Relaxed structures: P-1 HfZrO4(001) [baddeleyite (001)] on C2/c GdNbO4(010)

1 cell of HfZrO4(001) on 1 of GdNbO4(010), with [100] along [001]; the film is strained by +4.9% and −3.0% in the plane and −0.7% along its normal. The learned potential PET-MAD placed the film on the substrate, for up to three pairs of terminations. DFT then relaxed up to 6 Å on each side of the interface, with the rest of the substrate held and the rest of the film rigid, and the same atoms of each slab alone.

The interface (8 Gd, 8 Hf, 8 Nb, 64 O and 8 Zr atoms), relaxed in r2SCAN+rVV10:
96
Lattice="5.095 0 0 0.3977 5.3099 0 0 0 56" pbc="T T F"
O 2.804 1.103 6.97
O 5.243 4.219 6.971
Nb 3.821 0.003 8.016
Gd 1.473 2.656 7.957
O 5.049 1.275 8.837
O 2.996 4.035 8.832
O 2.444 1.322 9.647
O 0.505 3.988 9.648
Nb 1.273 0.002 10.418
Gd 4.022 2.656 10.661
O 5.151 0.846 11.537
O 2.889 4.465 11.534
O 2.666 1.815 12.411
O 0.279 3.495 12.411
Gd 3.821 0 13.306
Nb 1.473 2.655 13.553
O 0.322 1.356 14.374
O 2.623 3.954 14.374
O 2.869 1.356 15.078
O 5.171 3.954 15.078
Nb 4.02 2.655 15.899
Gd 1.274 0 16.146
O 5.214 1.815 17.041
O 2.826 3.495 17.041
O 2.628 0.84 17.918
O 5.413 4.47 17.918
Gd 1.473 2.655 18.813
Nb 3.821 0 19.06
O 4.972 1.299 19.881
O 3.068 4.011 19.881
O 2.425 1.299 20.585
O 0.521 4.011 20.585
Nb 1.274 0 21.407
Gd 4.02 2.655 21.653
O 0.08 0.84 22.548
O 2.865 4.47 22.548
O 2.663 1.818 23.404
O 0.28 3.495 23.452
Gd 4.217 5.309 24.315
Nb 1.478 2.627 24.579
O 0.34 1.295 25.322
O 2.67 3.926 25.454
O 2.816 1.421 26.019
O 5.239 3.849 26.149
Nb 3.946 2.695 26.928
Gd 1.325 0.033 27.161
O 4.866 1.447 27.927
O 3.209 3.879 28.209
O 2.441 1.375 28.756
O 0.755 4.381 29.092
Zr 3.971 0.39 29.678
Hf 1.849 2.963 29.991
O 0.184 1.8 30.427
O 3.46 4.13 30.905
O 2.927 1.43 31.311
O 1.141 3.731 31.875
Hf 4.486 2.59 32.221
Zr 2.455 5.22 32.595
O 0.446 1.067 32.978
O 3.96 4.106 33.593
O 3.231 1.564 33.847
O 1.673 4.592 34.56
Zr 4.704 0.392 34.843
Hf 2.694 3.012 35.268
O 0.913 1.955 35.496
O 4.313 4.167 36.21
O 3.704 1.448 36.459
O 2.009 3.661 37.172
Hf 0.229 2.603 37.4
Zr 3.314 5.223 37.826
O 1.249 1.023 38.109
O 4.811 4.075 38.829
O 4.065 1.55 39.027
O 2.532 4.603 39.748
Zr 0.468 0.404 40.031
Hf 3.554 3.023 40.456
O 1.772 1.966 40.684
O 5.172 4.178 41.398
O 4.564 1.459 41.647
O 2.868 3.672 42.36
Hf 1.089 2.615 42.587
Zr 4.173 5.234 43.013
O 2.108 1.035 43.297
O 0.536 4.061 43.992
O 4.927 1.529 44.293
O 3.335 4.562 44.886
Zr 1.346 0.431 45.281
Hf 4.4 3.05 45.643
O 2.636 1.925 45.963
O 0.831 4.249 46.504
O 0.329 1.528 47.053
O 3.547 3.868 47.467
Hf 1.958 2.682 47.894
Zr 4.852 5.237 48.141
O 3.007 1.236 48.761
O 0.919 3.967 49.099

The strained slab of P-1 HfZrO4(001) [baddeleyite (001)] alone (8 Hf, 32 O and 8 Zr atoms), relaxed in r2SCAN+rVV10:
48
Lattice="5.095 0 0 0.3977 5.3099 0 0 0 33.6" pbc="T T F"
O 2.877 1.665 6.637
O 0.802 4.397 6.989
Zr 4.036 0.391 7.589
Hf 1.839 2.943 7.84
O 0.248 1.759 8.259
O 3.468 4.094 8.684
O 2.967 1.374 9.225
O 1.162 3.697 9.773
Hf 4.493 2.578 10.088
Zr 2.449 5.196 10.451
O 0.457 1.06 10.838
O 3.969 4.1 11.434
O 3.257 1.57 11.732
O 1.685 4.593 12.431
Zr 4.716 0.393 12.715
Hf 2.707 3.013 13.14
O 0.925 1.956 13.367
O 4.325 4.168 14.081
O 3.717 1.448 14.331
O 2.022 3.662 15.044
Hf 0.242 2.604 15.271
Zr 3.326 5.224 15.697
O 1.262 1.024 15.98
O 4.823 4.076 16.701
O 4.077 1.551 16.899
O 2.545 4.604 17.619
Zr 0.481 0.405 17.903
Hf 3.566 3.024 18.328
O 1.785 1.967 18.555
O 5.185 4.179 19.269
O 4.576 1.46 19.519
O 2.881 3.673 20.232
Hf 1.101 2.616 20.459
Zr 4.186 5.235 20.885
O 2.121 1.036 21.168
O 0.549 4.061 21.864
O 4.939 1.53 22.165
O 3.348 4.563 22.758
Zr 1.358 0.432 23.153
Hf 4.413 3.051 23.514
O 2.649 1.925 23.835
O 0.843 4.25 24.376
O 0.341 1.529 24.924
O 3.56 3.869 25.339
Hf 1.971 2.683 25.766
Zr 4.864 5.238 26.013
O 3.019 1.237 26.633
O 0.931 3.968 26.97

The interface (8 Gd, 8 Hf, 8 Nb, 64 O and 8 Zr atoms), relaxed in r2SCAN+rVV10:
96
Lattice="5.095 0 0 0.3977 5.3099 0 0 0 56" pbc="T T F"
O 2.804 1.103 6.793
O 5.243 4.219 6.794
Nb 3.821 0.003 7.839
Gd 1.473 2.656 7.78
O 5.049 1.275 8.66
O 2.996 4.035 8.655
O 2.444 1.322 9.47
O 0.505 3.988 9.471
Nb 1.273 0.002 10.242
Gd 4.022 2.656 10.485
O 5.151 0.846 11.36
O 2.889 4.465 11.358
O 2.666 1.815 12.234
O 0.279 3.495 12.234
Gd 3.821 0 13.129
Nb 1.473 2.655 13.376
O 0.322 1.356 14.197
O 2.623 3.954 14.197
O 2.869 1.356 14.902
O 5.171 3.954 14.902
Nb 4.02 2.655 15.723
Gd 1.274 0 15.969
O 5.214 1.815 16.864
O 2.826 3.495 16.864
O 2.628 0.84 17.742
O 5.413 4.47 17.742
Gd 1.473 2.655 18.637
Nb 3.821 0 18.883
O 4.972 1.299 19.704
O 3.068 4.011 19.704
O 2.425 1.299 20.409
O 0.521 4.011 20.409
Nb 1.274 0 21.23
Gd 4.02 2.655 21.477
O 0.08 0.84 22.372
O 2.865 4.47 22.372
O 2.657 1.814 23.237
O 0.29 3.481 23.24
Gd 4.21 5.295 24.133
Nb 1.47 2.636 24.403
O 0.242 1.374 25.231
O 2.683 3.898 25.232
O 2.745 1.347 25.858
O 5.267 3.917 25.858
Nb 4.027 2.614 26.567
Gd 1.641 5.25 27.081
O 4.782 1.585 27.909
O 3.179 3.594 27.913
O 2.253 1.026 28.882
O 0.786 4.162 28.924
Hf 3.547 2.326 29.633
Zr 1.653 5.191 30.271
O 4.805 1.178 30.646
O 3.173 3.908 31.007
O 2.449 1.448 31.472
O 0.807 4.402 32.088
Zr 3.949 0.356 32.437
Hf 1.906 2.92 32.846
O 0.175 1.8 33.162
O 3.505 4.076 33.752
O 2.931 1.357 34.068
O 1.217 3.572 34.772
Hf 4.532 2.514 34.999
Zr 2.522 5.134 35.425
O 0.457 0.934 35.708
O 4.019 3.986 36.429
O 3.273 1.461 36.627
O 1.74 4.514 37.347
Zr 4.771 0.315 37.631
Hf 2.762 2.934 38.056
O 0.98 1.877 38.283
O 4.38 4.089 38.997
O 3.772 1.37 39.247
O 2.076 3.583 39.959
Hf 0.297 2.526 40.187
Zr 3.381 5.145 40.613
O 1.317 0.945 40.896
O 4.878 3.998 41.617
O 4.132 1.472 41.815
O 2.6 4.526 42.535
Zr 0.535 0.326 42.819
Hf 3.621 2.945 43.244
O 1.84 1.888 43.471
O 5.207 4.117 44.144
O 4.644 1.395 44.507
O 2.881 3.659 45.094
Hf 1.155 2.533 45.414
Zr 4.177 5.132 45.774
O 2.242 1.069 46.212
O 0.496 3.996 46.717
O 5.092 1.53 47.274
O 3.254 4.389 47.635
Zr 1.506 0.432 48.222
Hf 4.465 3.109 48.417
O 2.773 1.811 48.949
O 0.642 4.414 49.265

The strained slab of P-1 HfZrO4(001) [baddeleyite (001)] alone (8 Hf, 32 O and 8 Zr atoms), relaxed in r2SCAN+rVV10:
48
Lattice="5.095 0 0 0.3977 5.3099 0 0 0 33.6" pbc="T T F"
O 2.405 0.806 6.653
O 0.305 3.401 7.008
Hf 3.663 2.101 7.513
Zr 1.551 4.797 7.71
O 4.866 0.816 8.282
O 3.076 3.707 8.659
O 2.538 1.234 9.19
O 0.825 4.174 9.735
Zr 3.935 0.057 10.134
Hf 1.865 2.668 10.517
O 0.142 1.554 10.817
O 3.486 3.802 11.417
O 2.915 1.08 11.767
O 1.191 3.312 12.449
Hf 4.507 2.255 12.676
Zr 2.496 4.874 13.102
O 0.431 0.675 13.386
O 3.993 3.727 14.106
O 3.247 1.202 14.304
O 1.715 4.255 15.024
Zr 4.745 0.055 15.308
Hf 2.736 2.675 15.733
O 0.955 1.618 15.961
O 4.354 3.83 16.675
O 3.746 1.111 16.924
O 2.051 3.324 17.637
Hf 0.271 2.266 17.864
Zr 3.355 4.886 18.291
O 1.291 0.686 18.574
O 4.853 3.738 19.294
O 4.107 1.213 19.492
O 2.574 4.266 20.212
Zr 0.51 0.067 20.496
Hf 3.595 2.686 20.921
O 1.814 1.629 21.149
O 5.182 3.858 21.822
O 4.619 1.136 22.185
O 2.856 3.4 22.772
Hf 1.129 2.274 23.091
Zr 4.152 4.872 23.452
O 2.216 0.81 23.89
O 0.47 3.737 24.395
O 5.066 1.27 24.951
O 3.229 4.13 25.312
Zr 1.481 0.172 25.9
Hf 4.44 2.85 26.094
O 2.748 1.552 26.626
O 0.617 4.155 26.942
